Relaxed surfaces of YPS (Pnma)

Miller indices refer to the conventional cell with roughly a = 5.4 Å, b = 5.3 Å, c = 16.7 Å. A slab's termination, or an adsorbate's site, needn't be the most stable one. Unless it was free, the lattice is the bulk crystal's, which may come from another functional.

A (001) slab (8 P, 8 S and 8 Y atoms), relaxed in r2SCAN:
24
Lattice="5.3355 0 0 0 5.378 0 0 0 29.9967" pbc="T T F"
S 1.334 0.041 7.628
S 4.002 2.748 7.591
Y 1.334 2.737 8.353
Y 4.002 0.066 8.542
P 0.209 1.596 10.762
P 2.459 1.596 10.762
P 2.876 3.794 10.862
P 5.127 3.794 10.862
Y 1.334 5.305 13.124
Y 4.002 2.629 13.274
S 4.002 5.338 13.89
S 1.334 2.623 13.973
S 1.334 5.312 16.023
S 4.002 2.649 16.107
Y 4.002 5.318 16.722
Y 1.334 2.616 16.873
P 2.876 1.105 19.135
P 5.127 1.105 19.135
P 0.209 4.285 19.235
P 2.459 4.285 19.235
Y 4.002 2.755 21.455
Y 1.334 0.048 21.643
S 4.002 0.059 22.406
S 1.334 2.73 22.368
